Relaxed structures: β-Al0.75In0.5Ga0.75O3/β-Al0.25Ga1.75O3 on β-Al0.5Ga1.5O3(010)

Each layer is strained to the substrate's lattice, and an alloy is one ordered cell. In a superlattice, the layers' middles were held while the interfaces relaxed.

A superlattice of the two layers (Al14Ga35In7O84), relaxed in r2SCAN:
140
Lattice="5.761 0 0 -2.9107 11.788 0 0 0 21.5661" pbc="T T T"
Al 2.919 3.95 0.043
In -0.126 7.793 0.013
O 4.296 0.092 1.473
Ga 1.346 1.86 1.458
O 1.592 3.837 1.491
O 4.071 3.944 1.533
Ga -0.044 4.734 1.52
Ga 2.83 6.858 1.529
Ga 1.559 9.969 1.469
O -1.415 11.752 1.498
O -1.411 7.85 1.646
O 1.337 7.96 1.584
Ga 4.322 1.088 3.012
O 0.157 1.988 3.001
O 2.754 2.09 3.026
Al 2.942 3.986 3.048
O 0.017 5.817 3.007
O 2.793 5.832 3.04
O 0.124 9.753 3.015
O 2.703 9.894 3.017
Ga -1.444 10.734 3.022
Ga -0.106 7.759 3.059
O 4.281 0.057 4.538
Ga 1.365 1.904 4.538
O 1.603 3.878 4.538
O 4.097 3.967 4.538
Ga -0.028 4.789 4.538
Ga 2.852 6.906 4.538
O -1.323 7.819 4.538
O 1.286 7.914 4.538
Ga 1.507 9.908 4.538
O -1.415 11.772 4.538
Ga 4.32 1.092 6.051
O 0.154 1.989 6.051
O 2.76 2.104 6.051
Al 2.951 4.018 6.051
O 0.023 5.827 6.051
O 2.821 5.867 6.051
Ga -0.115 7.745 6.051
O 0.113 9.742 6.051
O 2.709 9.849 6.051
Ga -1.457 10.732 6.051
O 4.101 3.962 7.535
O -1.331 7.817 7.543
O 4.291 0.08 7.583
Ga 1.352 1.874 7.592
O 1.593 3.863 7.567
Ga -0.031 4.799 7.568
Ga 2.849 6.896 7.57
O 1.296 7.928 7.557
Ga 1.516 9.943 7.577
O -1.409 11.76 7.56
Al 2.932 3.962 9.008
Ga -0.096 7.799 9.022
Ga 4.327 1.086 9.133
O 2.742 2.052 9.103
O 2.8 5.839 9.085
O 0.046 5.862 9.075
O 0.127 9.783 9.078
O 2.704 9.905 9.104
Ga -1.447 10.756 9.097
O 0.202 1.894 9.158
O 4.177 3.905 10.384
O 1.54 3.741 10.494
Ga 0.002 4.756 10.538
Ga 2.851 6.957 10.544
O -1.366 7.893 10.457
O 1.328 7.993 10.515
O -1.421 11.773 10.617
O 4.303 0.104 10.69
Al 1.35 1.818 10.661
Ga 1.553 9.992 10.654
O 2.726 1.855 12.131
In 2.974 3.987 12.094
In -0.099 7.776 12.111
Al 4.327 1.025 12.206
O 0.162 1.823 12.177
O 0.027 5.661 12.154
O 2.812 6.086 12.174
O 0.184 9.918 12.218
O 2.699 9.937 12.238
Ga -1.448 10.801 12.18
O 4.313 0.113 13.73
O 1.49 3.645 13.712
O 4.261 3.777 13.71
Ga 0.016 4.727 13.733
Ga 2.842 7.055 13.735
O -1.396 7.99 13.716
O 1.364 8.123 13.718
Al 1.535 10.054 13.746
O -1.441 11.759 13.732
Al 1.275 1.764 13.754
Al 4.303 0.977 15.294
O 0.142 1.758 15.294
O 2.701 1.8 15.294
In 2.926 3.928 15.294
O 0.072 5.72 15.294
O 2.81 6.063 15.294
In -0.065 7.84 15.294
O 0.203 9.973 15.294
O 2.647 10.001 15.294
Ga -1.464 10.787 15.294
O 4.308 0.116 16.862
Al 1.262 1.73 16.862
O 1.462 3.632 16.862
O 4.262 3.807 16.862
Ga 0.012 4.748 16.862
Ga 2.848 7.043 16.862
O -1.407 8.007 16.862
O 1.386 8.141 16.862
Al 1.551 10.08 16.862
O -1.455 11.729 16.862
Al 4.319 1.001 18.401
O 0.145 1.819 18.423
O 2.715 1.834 18.443
O 2.753 6.049 18.4
In -0.078 7.784 18.44
O 0.198 9.937 18.422
O 2.66 9.989 18.406
Ga -1.454 10.779 18.431
In 2.958 3.958 18.477
O -0.007 5.656 18.46
O 4.309 0.074 19.911
Al 1.336 1.813 19.943
Al 1.539 10.021 19.938
O 1.487 0.004 19.97
Ga -0.024 4.682 20.045
Ga 2.813 6.94 20.019
O -1.45 7.928 19.992
O 1.373 8.078 19.995
O 1.535 3.714 20.092
O 4.134 3.876 20.207
O 2.693 9.938 21.447
Ga 4.316 1.064 21.467
O 0.189 1.886 21.45
O 2.732 2.036 21.509
O 0.045 5.719 21.54
O 2.801 5.862 21.524
O 0.179 9.916 21.461
Ga -1.455 10.795 21.499
